Relaxed structures: Pd3Lu on amorphous SiO2

The learned potential PET-MAD made the oxide and the electrode by melting and quenching. DFT then relaxed the atoms toward forces of 0.1 eV/Å.

A periodic stack of oxide and electrode (Lu17O68Pd49Si34), relaxed in r2SCAN:
168
Lattice="10.5 0 0 0 10.5 0 0 0 25.8365" pbc="T T T"
O 1.933 3.51 0.043
Si 5.56 1.449 0.092
O 4.012 7.901 0.091
Si 2.406 7.628 0.311
O 4.181 2.212 0.396
O 1.947 6.064 0.365
O 6.658 8.138 0.415
O 9.138 9.238 0.506
O 8.486 3.474 0.607
Si 5.199 8.89 0.593
Si 2.933 2.908 1.14
O 6.645 1.671 1.269
Si 8.048 8.332 1.263
O 1.941 8.562 1.554
O 8.845 6.967 1.73
Si 8 2.398 1.784
O 2.03 1.865 1.968
O 4.944 9.225 2.147
O 9.083 1.27 2.234
O 3.508 4.02 2.183
O 7.565 9.017 2.635
Si 1.704 9.177 3.06
O 0.141 9.692 3.061
O 7.582 3.144 3.187
Si 9.131 6.56 3.261
Si 6.077 9.195 3.284
Si 9.744 0.495 3.549
Si 1.935 1.532 3.555
O 2.518 10.496 3.6
O 10.332 5.484 3.702
Si 3.662 3.976 3.8
O 7.75 6.02 3.942
O 2.262 7.956 3.993
O 0.406 1.526 4.092
O 5.702 7.858 4.113
O 6.141 0.02 4.156
O 5.195 3.646 4.192
O 2.762 2.712 4.329
O 3.302 5.445 4.39
O 9.734 7.644 4.383
Si 6.676 3.148 4.519
O 8.644 0.172 4.694
Si 2.814 6.853 5.047
Si 10.471 6.363 5.135
Si 7.15 0.179 5.514
O 6.749 1.872 5.536
Si 7.716 5.731 5.544
O 7.295 4.165 5.683
Si 5.62 7.837 5.725
O 1.409 6.465 5.84
O 4.017 7.463 6.001
O 9.26 5.834 6.137
O 6.295 9.222 6.224
O 6.571 6.607 6.264
Lu 7.245 2.727 7.63
Pd 7.698 10.459 7.841
Pd 2.519 0.04 7.897
Pd 10.373 10.049 7.871
Pd 9.254 4.975 8.358
Pd 8.817 7.769 8.423
Pd 3.057 3.547 8.741
Pd 5.122 0.747 8.778
Pd 9.329 1.737 9.01
Pd 1.765 5.997 9.005
Lu 3.685 8.471 9.229
Pd 4.381 5.809 9.466
Pd 5.556 3.353 9.642
Lu 7.012 6.091 9.629
Pd 6.474 8.81 9.64
Pd 0.592 3.632 9.878
Pd 1.211 9.26 9.974
Lu 2.653 1.358 10.162
Pd 8.993 9.639 10.285
Pd 8.229 3.78 10.455
Lu 10.275 6.725 10.475
Lu 7.126 1.16 10.777
Pd 0.159 0.946 11.31
Pd 4.86 10.05 11.404
Lu 2.879 4.619 11.472
Pd 2.405 7.444 11.597
Pd 5.148 7.29 11.675
Pd 4.618 2.267 12.034
Pd 5.81 4.749 12.015
Lu 10.154 3.39 12.379
Pd 8.338 5.799 12.388
Lu 7.522 8.541 12.367
Pd 2.378 10.058 12.416
Pd 10.489 8.723 12.456
Pd 2.024 2.187 12.885
Pd 0.627 5.957 13.106
Pd 8.793 0.539 13.192
Pd 7.522 3.008 13.194
Pd 6.088 0.664 13.602
Pd 3.576 6.162 13.752
Lu 4.367 8.867 14.07
Pd 6.28 6.575 14.293
Lu 4.914 3.69 14.476
Pd 9.248 7.449 14.514
Pd 2.039 4.15 14.623
Lu 0.619 10.407 14.59
Pd 3.546 0.986 14.726
Pd 10.327 2.591 15.057
Lu 8.629 4.878 15.055
Pd 7.483 9.381 15.074
Lu 1.354 6.869 15.73
Lu 7.683 1.544 15.814
Pd 4.191 7.271 16.3
Pd 2.441 9.459 16.377
Pd 5.166 9.982 16.494
Pd 3.698 4.677 16.723
Pd 10.041 8.892 16.664
Lu 2.318 2.207 16.8
Pd 5.141 2.208 16.762
Pd 6.486 4.679 16.758
Lu 6.847 7.497 16.894
Pd 0.796 4.491 17.003
Pd 10.339 0.969 17.186
Pd 9.27 6.315 17.224
Pd 8.889 3.406 17.353
Pd 7.748 10.07 17.699
O 3.471 9.812 19.703
O 3.444 2.158 19.838
O 4.78 4.665 19.874
O 8.01 0.492 19.997
O 5.159 7.418 20.001
O 10.102 9.175 20.207
O 5.927 2.357 20.418
Si 4.669 8.941 20.426
Si 3.092 0.705 20.514
O 5.775 10.141 20.505
Si 4.532 3.193 20.553
O 1.489 0.645 20.686
Si 6.656 0.981 20.802
Si 5.063 5.975 20.832
Si 8.76 9.842 20.892
Si 0.529 10.012 21.3
O 7.693 8.816 21.569
O 6.371 5.555 21.773
O 3.784 6.041 21.846
O 4.13 8.67 21.94
O 9.691 0.154 22.003
O 3.88 0.723 21.961
O 3.986 3.495 22.077
O 7.227 1.242 22.308
O 1.322 9.104 22.366
Si 4.277 9.946 22.924
Si 3.717 4.858 22.967
Si 7.091 8.724 23.1
Si 6.432 5.733 23.436
O 5.857 9.801 23.36
O 6.416 7.341 23.517
Si 7.591 1.751 23.799
O 8.604 3.015 23.788
O 2.313 4.932 23.773
O 8.468 8.857 23.93
Si 1.593 9.38 23.942
O 5.018 5.085 23.954
O 3.1 10.014 24.052
O 7.671 5.236 24.394
O 6.176 2.054 24.548
O 0.326 10.206 24.543
O 8.369 0.728 24.782
O 1.642 8.021 24.774
Si 8.796 4.146 24.947
Si 9.261 9.901 24.875
O 10.321 4.778 24.951
Si 1.458 4.871 25.178
O 5.253 10.367 25.768

A periodic stack of oxide and electrode (Lu17O68Pd49Si34), relaxed in r2SCAN:
168
Lattice="10.5 0 0 0 10.5 0 0 0 26.4491" pbc="T T T"
O 0.991 6.08 0.229
O 2.48 3.891 0.617
O 5.127 8.974 0.766
Si 6.554 8.243 0.895
O 7.718 9.34 1.12
O 9.889 7.966 1.242
Si 4.047 10.084 1.219
Si 0.271 6.651 1.58
O 9.898 0.115 1.924
O 2.824 9.27 1.899
O 1.514 1.746 1.995
Si 9.103 9.208 1.955
O 4.793 0.699 2.1
Si 2.327 3.172 2.088
O 6.475 7.148 2.112
O 9.881 5.434 2.195
Si 0.112 1.321 2.738
O 1.362 7.166 2.665
O 9.771 2.731 2.804
O 3.746 2.934 2.799
O 3.946 7.036 2.827
Si 2.674 8.045 2.945
O 1.459 4.146 3.042
Si 10.343 4.22 3.196
Si 5.426 7.447 3.315
Si 4.586 1.665 3.382
O 8.72 8.844 3.467
O 5.541 9.073 3.675
O 5.988 2.228 3.955
O 0.375 0.755 4.239
O 2.651 8.743 4.396
O 3.701 0.815 4.466
O 9.977 4.609 4.699
O 7.41 4.383 4.914
O 5.685 7.072 4.902
Si 8.703 8.44 5.025
O 8.661 6.839 5.087
Si 6.703 2.937 5.259
Si 5.799 8.703 5.279
Si 3.223 9.991 5.273
Si 8.688 5.248 5.473
Si 0.344 0.054 5.705
O 7.921 1.924 5.741
O 7.321 9.035 5.725
O 10.02 9.138 5.675
O 4.557 9.407 6.084
O 1.91 10.368 6.173
O 5.604 3.091 6.396
O 10.09 0.991 6.794
O 8.918 5.171 7.049
Si 8.615 1.639 7.202
Pd 3.018 4.253 7.471
Pd 1.784 6.766 8.137
Lu 5.362 3.138 8.413
Pd 0.571 3.89 8.383
Pd 6.855 7.272 8.523
Pd 8.434 3.316 8.766
Pd 4.46 6.046 8.795
Lu 9.329 6.157 8.839
Pd 0.93 9.541 9.001
Pd 7.579 0.783 9.072
Pd 2.789 2.369 9.428
Lu 3.402 8.557 9.508
Pd 8.776 8.8 9.802
Pd 5.953 9.368 9.778
Lu 0.018 1.645 9.956
Pd 6.741 5.076 9.99
Lu 2.18 5.017 10.24
Pd 5.017 1.171 10.623
Pd 0.779 7.406 10.553
Pd 9.749 4.356 11.035
Pd 2.43 0.264 11.132
Pd 4.532 3.764 11.149
Lu 7.313 2.623 11.341
Pd 4.202 6.597 11.429
Lu 6.852 7.52 11.486
Pd 10.378 9.883 11.595
Pd 7.612 10.363 11.865
Pd 1.718 2.917 11.979
Pd 4.603 9.43 12.153
Pd 9.386 7.324 12.365
Pd 9.758 1.971 12.685
Pd 6.361 5.036 12.703
Pd 1.025 5.582 12.842
Lu 1.991 8.353 12.894
Lu 3.953 1.85 13.405
Pd 3.549 4.706 13.481
Pd 1.448 0.539 13.691
Lu 9.042 4.508 13.911
Pd 4.64 7.226 13.945
Pd 7.404 1.771 14.017
Lu 9.424 9.751 14.191
Pd 7.483 7.123 14.321
Lu 6.207 9.821 14.328
Pd 1.312 3.484 14.635
Pd 10.29 6.921 14.868
Pd 3.584 9.593 15.002
Lu 5.798 4.936 15.279
Pd 10.112 1.578 15.578
Lu 2.471 6.389 15.578
Pd 5.346 1.932 15.861
Pd 0.979 9.325 15.859
Pd 2.52 1.374 16.049
Pd 7.98 3.114 16.249
Pd 5.689 8.024 16.275
Pd 3.447 3.886 16.396
Pd 8.642 8.439 16.432
Pd 7.6 0.385 16.463
Pd 8.225 5.776 16.694
Lu 0.086 4.177 16.971
Pd 0.366 6.936 17.439
Pd 2.998 8.304 17.494
Lu 4.729 10.484 17.621
Pd 5.907 4.072 17.697
Pd 2.63 5.656 18.226
Lu 5.122 6.605 18.374
Pd 6.848 8.99 18.416
O 10.371 3.24 19.054
O 2.179 2.158 19.77
O 4.593 0.885 19.928
O 0.071 0.549 20.113
Si 0.596 2.074 20.066
O 10.229 8.257 20.282
Si 9.889 4.132 20.427
O 5.744 5.738 20.365
Si 3.595 2.136 20.507
O 8.273 4.176 20.456
O 4.34 3.54 20.688
O 10.459 5.605 20.802
Si 7.258 5.316 21.004
O 8.106 6.679 21.047
Si 10.431 9.708 21.036
Si 9.712 7.002 21.186
O 0.131 2.996 21.348
Si 4.593 0.222 21.495
Si 4.96 4.77 21.521
O 3.902 9.276 21.664
O 1.278 9.582 21.935
O 3.503 1.389 21.957
O 9.079 9.801 21.962
O 6.433 4.574 22.241
O 5.959 0.395 22.334
O 3.85 5.379 22.478
Si 2.615 9.077 22.684
O 9.867 7.483 22.756
O 2.544 7.528 23.143
Si 8.903 8.74 23.214
O 7.446 8.053 23.421
O 10.1 1.72 23.583
Si 3.54 6.386 23.733
Si 6.048 0.534 23.98
O 2.904 9.968 23.984
O 4.967 7.08 24.098
O 7.514 1.111 24.396
O 4.746 1.386 24.457
Si 6.231 8.014 24.506
O 9.296 9.69 24.483
Si 9.12 0.827 24.589
O 5.794 9.567 24.606
O 2.049 1.799 24.765
Si 3.277 0.762 24.884
Si 0.512 2.29 24.865
O 2.834 5.521 24.91
O 0.668 3.889 25.155
O 9.943 1.482 25.88
O 6.793 7.491 25.924
Si 1.753 4.844 25.957
O 3.39 0.308 26.401

A periodic stack of oxide and electrode (Lu17O68Pd49Si34), relaxed in r2SCAN:
168
Lattice="10.5 0 0 0 10.5 0 0 0 26.6179" pbc="T T T"
O 0.008 2.143 0.203
Si 2.305 5.368 0.165
Si 0.922 9.6 0.228
Si 10.142 6.754 0.566
O 0.764 5.58 0.651
O 0.385 8.166 0.672
O 3.139 4.49 1.274
Si 3.146 2.849 1.425
O 5.669 8.192 1.362
O 0.904 0.075 1.516
Si 0.451 1.628 1.694
O 9.062 6.731 1.761
O 4.363 2.13 2.215
O 1.749 2.468 2.16
O 6.211 0.133 2.4
Si 6.092 9.01 2.698
O 9.731 1.781 2.757
Si 5.467 1.389 3.152
Si 8.694 7.237 3.25
O 7.553 8.418 3.206
O 6.396 2.627 3.687
O 4.813 8.799 3.705
O 8.054 5.956 4.006
O 10.12 7.523 4.051
Si 9.656 2.202 4.334
O 9.701 3.837 4.372
O 2.483 10.39 4.414
O 4.927 0.671 4.518
O 4.087 4.64 4.742
Si 4 9.827 4.705
O 0.426 1.516 5.005
O 1.616 5.706 5.01
O 2.948 2.335 5.112
Si 8.797 4.989 5.06
O 8.266 1.821 5.157
Si 6.939 2.801 5.224
Si 0.444 6.841 5.313
Si 1.929 1.081 5.432
Si 4.063 3.29 5.707
Si 3.057 5.459 5.719
O 7.565 4.22 5.815
O 9.741 5.923 6.023
O 5.543 2.74 6.11
O 1.236 7.965 6.152
O 3.847 9.145 6.151
O 3.546 6.757 6.473
O 3.298 4.206 6.921
O 1.992 0.797 6.98
Si 2.748 8.161 6.969
Pd 1.963 9.744 8.511
Pd 0.863 1.791 8.689
Lu 7.81 5.136 8.841
Pd 7.788 8.106 8.752
Pd 9.132 10.465 8.806
Pd 6.361 0.204 9.1
Pd 8.927 2.663 9.097
Lu 3.874 4.502 9.122
Pd 5.379 6.974 9.239
Pd 2.523 7.168 9.294
Lu 10.382 8.147 9.627
Pd 3.43 1.581 9.69
Pd 6.189 2.733 9.789
Pd 0.245 5.242 9.768
Lu 3.998 9.45 10.258
Pd 0.556 0.055 10.792
Pd 6.116 5.099 10.975
Pd 8.287 6.722 11.083
Pd 6.708 8.915 11.07
Lu 8.196 0.871 11.207
Lu 1.043 2.863 11.151
Pd 8.855 3.979 11.382
Pd 2.614 5.486 11.397
Pd 4.141 3.172 11.723
Pd 5.329 0.758 11.799
Pd 4.619 7.318 11.909
Pd 1.948 8.328 11.86
Pd 9.642 8.827 12.413
Pd 2.508 0.837 12.507
Lu 0.124 6.027 12.463
Pd 6.744 2.928 12.71
Pd 10.099 1.028 13.235
Lu 5.027 5.163 13.418
Pd 2.304 3.849 13.616
Pd 7.885 5.354 13.563
Lu 7.091 8.062 13.579
Pd 4.247 9.349 13.689
Pd 10.062 3.704 13.948
Pd 6.935 0.509 13.994
Pd 2.566 6.69 13.966
Lu 4.283 1.8 14.412
Lu 1.266 9.454 14.369
Pd 9.759 6.889 14.893
Pd 1.443 1.789 15.146
Pd 8.982 9.559 15.065
Pd 6.656 3.664 15.348
Lu 8.889 1.881 15.722
Pd 3.962 4.635 15.728
Pd 6.724 6.339 15.866
Lu 4.102 7.631 16
Pd 6.33 9.255 16.037
Lu 1.19 4.924 16.065
Pd 8.957 4.705 16.376
Pd 3.12 10.32 16.422
Pd 5.91 1.412 16.522
Pd 1.254 7.748 16.603
Pd 0.347 10.394 16.933
Pd 3.305 2.447 17.139
Lu 8.729 7.901 17.255
Pd 0.396 2.69 17.439
Pd 8.056 0.085 17.643
Lu 5.534 3.897 18.047
Pd 3.323 5.812 18.012
Pd 5.727 7.434 18.145
Pd 3.076 8.534 18.482
Lu 5.095 10.235 18.472
Si 8.963 1.005 19.557
O 9.689 2.573 19.617
O 5.864 2.809 19.806
O 10.129 0.008 20.236
O 10.326 7.722 20.268
O 0.313 4.955 20.393
O 5.261 0.355 20.702
O 7.815 1.205 20.764
Si 6.303 1.75 20.903
Si 10.086 3.533 20.854
Si 0.359 6.417 21.134
Si 10.148 9.159 21.105
O 1.858 6.818 21.658
O 3.525 8.929 21.684
O 8.812 4.02 21.784
O 8.696 9.057 21.793
O 0.533 2.677 21.88
Si 4.788 9.891 21.997
O 0.901 9.176 22.164
O 6.07 2.195 22.45
O 9.854 6.323 22.418
Si 2.217 8.236 22.398
O 6.086 8.995 22.351
Si 7.602 9.081 22.949
Si 9.207 4.973 23.057
O 4.342 0.42 23.165
Si 0.415 2.74 23.499
Si 5.148 1.744 23.699
O 7.703 10.433 23.819
O 10.407 4.239 23.87
O 7.871 7.855 23.93
O 7.97 5.301 24.041
O 2.533 7.981 23.969
O 9.836 1.746 24.163
O 1.794 2.32 24.196
O 4.233 2.983 24.154
Si 7.962 6.643 24.965
O 5.89 1.285 25.058
Si 2.92 3.033 25.091
Si 7.154 0.323 25.294
O 2.434 4.539 25.394
O 4.686 8.384 25.447
Si 3.099 8.127 25.489
Si 9.789 1.222 25.687
O 10.453 10.242 25.718
O 9.353 6.64 25.782
O 6.719 6.802 25.989
O 8.243 1.16 26.117
O 6.901 9.479 26.133
O 2.395 9.391 26.212
O 2.903 6.822 26.428
Si 5.973 8.191 26.4
O 3.158 2.277 26.509

A periodic stack of oxide and electrode (Lu17O68Pd49Si34), relaxed in r2SCAN:
168
Lattice="10.5 0 0 0 10.5 0 0 0 26.0945" pbc="T T T"
Si 7.115 4.094 0.086
O 3.228 8.809 0.139
O 5.851 5.09 0.189
O 10.334 2.819 0.499
O 8.482 4.753 0.654
Si 4.373 5.482 0.71
O 2.418 2.44 0.804
O 7.936 8.888 0.905
O 6.86 2.785 1.007
O 0.519 5.229 1.245
Si 9.828 4.133 1.284
O 4.347 6.891 1.512
Si 3.24 8.071 1.603
O 3.892 4.37 1.766
O 1.772 7.456 1.911
Si 3.391 2.868 2.022
O 4.685 1.887 2.074
O 9.62 7.227 2.206
Si 8.815 8.629 2.227
Si 0.56 6.485 2.269
Si 6.198 2.352 2.41
O 9.958 9.748 2.438
O 3.574 9.083 2.804
O 9.577 3.848 2.886
O 7.126 1.212 3.113
O 0.851 1.211 3.3
O 2.719 2.901 3.503
O 6.145 3.566 3.52
O 7.788 8.785 3.476
O 0.692 5.774 3.747
O 7.177 6.253 3.813
Si 10.479 10.442 3.789
Si 10.291 4.504 4.19
Si 4.116 9.251 4.326
Si 1.622 2.127 4.391
Si 6.905 7.791 4.375
O 4.575 0.291 4.51
O 5.382 8.241 4.501
O 9.257 0.554 4.638
Si 7.786 1.085 4.597
O 0.731 9.514 4.855
O 0.587 3.311 4.992
Si 6.403 3.407 5.112
O 7.864 2.615 5.256
O 9.184 5.034 5.294
Si 7.744 5.83 5.309
O 3.057 9.028 5.515
O 6.843 0.273 5.612
O 2.093 1.135 5.578
O 5.288 2.464 5.768
O 7.61 7.376 5.841
Si 5.31 0.82 5.859
O 6.655 4.781 5.918
Si 1.797 9.977 6.076
Lu 9.4 3.191 7.242
O 4.809 0.341 7.267
Pd 1.513 1.965 7.991
Pd 9.528 0.756 8.429
Pd 6.853 1.726 8.389
Pd 9.325 8.44 8.444
Pd 1.292 9.746 8.363
Pd 8.901 5.678 8.604
Lu 3.826 0.516 9.052
Pd 0.663 4.221 9.243
Pd 5.712 7.804 9.625
Pd 3.29 3.164 9.768
Pd 8.566 2.985 9.949
Lu 0.69 6.96 9.956
Lu 6.703 5.008 10.119
Pd 3.074 8.404 10.075
Lu 7.523 10.21 10.052
Pd 3.94 5.711 10.374
Lu 0.66 1.796 10.548
Pd 8.241 7.478 10.661
Pd 10.229 9.66 10.833
Pd 5.86 2.271 10.879
Pd 9.48 5.107 11.291
Pd 5.085 10.035 11.362
Pd 1.714 4.144 11.845
Pd 3.321 1.496 11.93
Pd 8.785 1.303 12.193
Lu 5.264 7.492 12.253
Pd 2.484 6.739 12.433
Lu 2.069 9.507 12.425
Lu 4.399 4.029 12.644
Pd 10.278 7.529 12.593
Pd 7.418 3.742 12.809
Pd 7.807 9.152 12.783
Pd 7.694 6.419 13.109
Pd 0.895 1.78 13.274
Lu 6.323 1.132 13.531
Lu 10.199 4.724 13.795
Pd 4.208 9.968 14.056
Pd 5.673 5.45 14.538
Lu 9.738 10.206 14.506
Pd 3.518 2.222 14.568
Pd 2.562 4.98 14.551
Pd 1.37 7.93 14.725
Pd 8.965 2.482 14.808
Pd 3.949 7.379 14.764
Pd 9.161 7.521 15.121
Pd 1.862 0.144 15.33
Lu 6.597 8.537 15.334
Pd 6.297 3.03 15.425
Pd 1.085 3.007 15.723
Pd 7.993 5.154 15.93
Pd 0.302 5.675 16.19
Pd 7.535 0.76 16.311
Pd 4.913 0.794 16.359
Lu 4.081 3.914 16.765
Pd 10.297 0.841 16.901
Pd 2.718 6.366 17.002
Pd 5.569 6.647 17.006
Lu 3.418 9.058 16.973
Pd 0.663 8.334 17.209
Pd 8.723 9.177 17.344
Pd 2.524 1.607 17.486
Lu 9.606 3.494 17.553
Pd 6.086 9.342 17.823
Lu 8.223 6.811 18.195
Pd 0.338 6.023 18.765
O 4.61 4.181 19.031
O 9.328 3.094 19.599
O 2.1 3.119 19.65
O 6.793 2.852 20.041
Si 3.362 3.994 20.187
Si 5.729 4.006 20.29
Si 1.014 4.411 20.281
O 2.485 5.259 20.64
Si 8.294 2.557 20.663
O 6.354 5.475 20.654
O 8.272 7.184 20.797
O 10.246 9.299 20.83
O 8.559 0.977 20.944
O 4.51 3.585 21.303
Si 9.406 8.1 21.588
O 0.613 3.637 21.72
Si 7.054 6.492 21.716
Si 9.456 10.455 21.77
O 8.195 3.233 22.139
O 6.186 7.699 22.366
O 8.565 9.241 22.456
O 10.21 7.153 22.627
O 7.658 5.662 22.944
O 10.327 0.671 22.954
Si 0.788 3.99 23.282
O 1.954 5.106 23.31
Si 8.277 4.226 23.392
O 4.492 9.446 23.726
O 9.814 4.425 23.834
Si 5.849 8.486 23.754
O 2.817 7.474 23.904
Si 10.407 7.577 24.203
O 0.644 9.018 24.202
O 1.353 2.97 24.41
Si 0.068 10.498 24.438
Si 2.25 6.1 24.512
O 6.952 9.341 24.522
O 7.388 3.689 24.634
Si 3.802 8.387 24.778
O 5.194 7.484 24.887
O 8.981 7.727 24.939
O 0.781 6.538 25.063
O 9.164 10.394 25.23
O 1.076 0.733 25.443
Si 8.242 9.088 25.426
O 3.24 5.512 25.634
Si 1.191 2.283 25.865

A periodic stack of oxide and electrode (Lu17O68Pd49Si34), relaxed in r2SCAN:
168
Lattice="10.5 0 0 0 10.5 0 0 0 26.3063" pbc="T T T"
O 1.917 2.219 0.072
O 5.331 8.444 0.195
Si 0.966 3.546 0.264
O 7.817 0.031 0.373
O 1.603 10.101 0.448
O 1.552 5.015 0.549
O 1.077 7.554 0.969
Si 6.308 5.507 1.175
O 7.644 6.496 1.329
O 10.372 3.288 1.461
O 4.908 6.256 1.504
Si 1.797 8.884 1.523
Si 4.792 7.885 1.596
O 3.325 8.48 1.823
Si 8.382 10.459 1.894
O 9.909 0.481 1.965
O 8.316 8.92 2.409
O 6.827 4.622 2.489
Si 8.003 5.765 2.776
O 5.733 8.372 2.808
O 1.149 9.333 2.94
O 7.573 0.828 3.002
O 1.648 1.414 3.043
Si 10.342 3.872 2.986
O 9.504 5.25 2.977
Si 0.479 0.281 3.17
O 1.424 4.015 3.405
Si 7.215 8.353 3.459
O 7.635 6.851 3.932
Si 2.085 2.657 3.998
O 9.655 2.934 4.138
O 5.4 0.743 4.304
O 3.65 2.703 4.292
Si 6.986 0.462 4.484
O 10.253 0.459 4.625
O 7.189 9.352 4.73
Si 4.493 1.684 5.232
Si 10.201 1.946 5.333
O 1.352 2.35 5.428
O 7.583 1.297 5.747
O 3.524 0.679 6.128
O 5.401 2.494 6.278
O 4.342 8.495 6.663
Pd 0.15 7.515 6.764
O 9.964 2.069 6.899
Si 6.607 1.677 7.145
Si 4.269 10.056 7.217
O 5.87 0.083 7.257
Pd 8.797 5.686 7.341
Lu 6.014 7.078 7.329
Lu 1.782 1.661 7.605
Pd 1.067 5.224 7.766
Pd 6.486 4.317 7.889
Lu 2.626 7.708 7.95
Pd 0.598 9.799 7.959
Pd 3.834 5.139 8.2
Pd 8.455 8.362 8.199
Lu 9.292 3.289 8.548
Pd 4.113 2.429 9.219
Pd 3.226 10.254 9.213
Pd 9.146 0.183 9.523
Pd 6.991 2.108 9.452
Lu 6.38 9.907 9.516
Pd 1.626 3.425 9.638
Pd 7.399 6.287 9.62
Lu 10.142 6.531 9.692
Pd 4.889 7.439 9.893
Pd 2.33 6.046 10.27
Pd 0.999 8.83 10.32
Lu 5.318 4.571 10.459
Pd 10.097 2.147 11.049
Pd 8.532 8.477 11.101
Pd 2.128 1.154 11.187
Pd 8.231 4.117 11.208
Pd 4.843 0.944 11.402
Pd 7.605 0.733 11.748
Pd 0.344 4.72 11.753
Lu 3.366 9.038 11.789
Pd 3.317 3.527 11.932
Pd 6.693 6.223 12.237
Pd 6.084 8.835 12.263
Pd 3.949 6.418 12.365
Lu 10.499 10.208 12.379
Pd 1.274 7.316 12.593
Pd 6.104 3.042 12.691
Lu 9.233 6.862 13.231
Pd 1.122 2.523 13.418
Lu 8.834 2.348 13.525
Pd 2.56 0.207 13.773
Pd 2.074 4.999 13.85
Pd 8.227 9.783 13.976
Lu 5.481 0.326 14.167
Pd 7.877 4.76 14.219
Lu 5.013 5.137 14.445
Pd 4.185 8.193 14.495
Pd 3.866 2.55 14.557
Pd 6.881 7.49 14.727
Pd 0.092 0.646 15.134
Lu 1.535 8.359 15.305
Pd 6.678 2.718 15.501
Pd 0.005 5.657 15.529
Pd 9.274 8.136 15.921
Pd 9.41 3.12 16.01
Lu 1.791 3.179 16.166
Pd 2.794 6.009 16.187
Pd 2.544 0.372 16.413
Lu 8.113 0.364 16.517
Pd 5.88 9.306 16.462
Pd 4.964 1.281 16.804
Lu 7.958 5.68 16.759
Pd 5.375 6.646 16.791
Pd 4.603 3.99 16.85
Pd 0.115 9.931 17.445
O 9.146 5.077 18.689
O 1.2 3.463 18.855
O 1.156 6.245 18.995
Si 0.314 4.851 19.125
O 2.484 1.044 19.971
O 2.441 8.671 20.036
Si 1.546 2.404 20.143
Si 1.915 7.098 20.21
Si 8.742 5.199 20.345
O 0.066 1.663 20.35
O 9.628 9.172 20.438
O 3.099 6.049 20.635
O 10.244 4.636 20.692
O 8.647 6.764 20.703
O 7.442 4.413 20.85
Si 2.371 10.131 20.841
Si 10.071 0.191 20.959
O 2.341 3.463 21.184
O 0.74 7.224 21.314
Si 9.729 7.802 21.348
O 4.877 4.166 21.575
Si 3.337 4.742 21.602
O 8.668 0.543 21.664
O 0.961 10.239 21.681
Si 6.417 3.892 22.028
O 3.432 10.228 22.064
O 6.795 2.32 22.296
Si 8.117 1.521 22.802
O 9.38 7.853 22.926
O 9.357 2.531 23.149
O 3.107 5.462 23.073
O 6.729 4.659 23.409
O 2.561 8.203 23.406
Si 3.029 9.777 23.581
Si 3.327 6.84 23.921
O 4.903 7.247 24.08
O 7.923 0.673 24.167
O 1.992 0.304 24.317
Si 9.396 7.38 24.483
O 4.359 9.793 24.494
O 6.852 8.959 24.559
Si 9.636 2.695 24.736
Si 7.451 4.821 24.848
O 8.286 6.212 24.755
Si 5.348 8.582 24.908
O 0.276 6.683 24.974
O 0.299 3.744 25.096
Si 8.005 9.903 25.19
O 8.284 3.468 25.259
O 9.235 8.825 25.253
O 10.252 1.275 25.368
O 2.832 6.652 25.444
Si 1.323 0.823 25.719
O 6.296 4.901 25.997
Si 1.387 6.461 26.132
